Relaxed structures: Ni(111) on Y2SiO5(−111) (X2 oxyorthosilicate structure)

The metal film is strained to fit the substrate, and the learned potential PET-MAD placed it. DFT then relaxed the substrate's upper half and the film's two nearest planes, with the rest of the film rigid.

The substrate's slab alone (40 O, 8 Si and 16 Y atoms), relaxed in r2SCAN+rVV10:
64
Lattice="0.0849 7.9403 0 -9.5375 0 0 0 0 29.6701" pbc="T T F"
O -7.999 5.93 5.5
O -3.49 0.671 5.676
Y -0.515 5.414 5.823
Y -7.879 0.114 6.346
O -2.186 4.026 6.318
O -5.55 6.91 6.27
Si -4.835 0.364 6.511
O -6.074 1.439 6.547
O -0.557 7.296 6.732
O -9.173 1.95 7.126
Y -6.557 5.156 7.059
Y -1.949 1.122 7.151
O -4.619 4.204 7.642
O -9.205 4.611 7.642
Si -2.986 4.218 7.715
O -4.214 0.438 8.06
Si -8.74 3.123 8.179
O -7.638 6.921 8.176
O -7.147 3.366 8.405
O -2.463 5.534 8.537
O -2.709 2.829 8.592
Y -5.153 2.339 9.009
Y -0.366 6.321 9.042
O -1.608 0.215 9.237
O -9.395 2.911 9.652
Si -7.025 7.272 9.664
Y -3.55 7.168 9.813
O -6.86 0.904 9.85
O -5.685 6.387 9.869
Y -1.734 2.018 10.497
O -8.217 6.623 10.564
O -3.86 1.212 10.728
O -5.663 3.31 10.955
O -1.204 5.733 11.053
Y -7.746 2.47 11.176
O -3.724 6.05 11.825
O -2.669 3.578 11.857
Y -5.872 5.274 11.891
O -0.096 1.584 12.039
Si -2.392 5.146 12.003
O -7.893 4.273 12.459
Y -9.06 6.092 12.638
Y -4.352 2.152 12.701
O -6.778 1.659 13.092
O -6.968 6.894 13.172
O -2.35 1.119 13.27
Si -0.756 1.363 13.505
O -1.756 5.511 13.479
O -5.298 4.053 13.631
Si -6.519 0.275 13.98
O -0.213 7.811 14.038
O -4.886 0.275 14.058
Y -7.553 3.36 14.539
O -0.333 2.531 14.566
Y -2.853 7.269 14.61
O -8.865 5.122 14.959
O -3.432 3.04 15.121
Si -4.666 4.121 15.174
Y -1.621 4.372 15.322
O -7.326 0.487 15.371
O -3.85 5.508 15.404
Y -8.901 7.012 15.854
O -6.008 3.819 16.015
O -1.418 6.498 16.172

The strained film alone (64 Ni atoms), relaxed in r2SCAN+rVV10:
64
Lattice="0.0849 7.9403 0 -9.5375 0 0 0 0 29.6701" pbc="T T F"
Ni -8.544 0.375 18.181
Ni -6.16 0.375 18.181
Ni -3.775 0.375 18.181
Ni -1.391 0.375 18.181
Ni -7.331 2.36 18.181
Ni -4.946 2.36 18.181
Ni -2.562 2.36 18.181
Ni -0.177 2.36 18.181
Ni -8.502 4.345 18.181
Ni -6.117 4.345 18.181
Ni -3.733 4.345 18.181
Ni -1.348 4.345 18.181
Ni -7.288 6.33 18.181
Ni -4.904 6.33 18.181
Ni -2.519 6.33 18.181
Ni -0.135 6.33 18.181
Ni -8.523 1.725 20.222
Ni -6.139 1.725 20.222
Ni -3.754 1.725 20.222
Ni -1.37 1.725 20.222
Ni -7.31 3.71 20.222
Ni -4.925 3.71 20.222
Ni -2.541 3.71 20.222
Ni -0.156 3.71 20.222
Ni -8.48 5.695 20.222
Ni -6.096 5.695 20.222
Ni -3.712 5.695 20.222
Ni -1.327 5.695 20.222
Ni -7.267 7.68 20.222
Ni -4.883 7.68 20.222
Ni -2.498 7.68 20.222
Ni -0.114 7.68 20.222
Ni -7.33 1.088 22.261
Ni -4.946 1.088 22.261
Ni -2.562 1.088 22.261
Ni -0.177 1.088 22.261
Ni -8.501 3.073 22.261
Ni -6.117 3.073 22.261
Ni -3.732 3.073 22.261
Ni -1.348 3.073 22.261
Ni -7.288 5.058 22.261
Ni -4.903 5.058 22.261
Ni -2.519 5.058 22.261
Ni -0.135 5.058 22.261
Ni -8.459 7.043 22.261
Ni -6.074 7.043 22.261
Ni -3.69 7.043 22.261
Ni -1.306 7.043 22.261
Ni -8.53 0.426 24.262
Ni -6.145 0.426 24.262
Ni -3.761 0.426 24.262
Ni -1.376 0.426 24.262
Ni -7.316 2.411 24.262
Ni -4.932 2.411 24.262
Ni -2.547 2.411 24.262
Ni -0.163 2.411 24.262
Ni -8.487 4.396 24.262
Ni -6.103 4.396 24.262
Ni -3.718 4.396 24.262
Ni -1.334 4.396 24.262
Ni -7.274 6.381 24.262
Ni -4.889 6.381 24.262
Ni -2.505 6.381 24.262
Ni -0.12 6.381 24.262
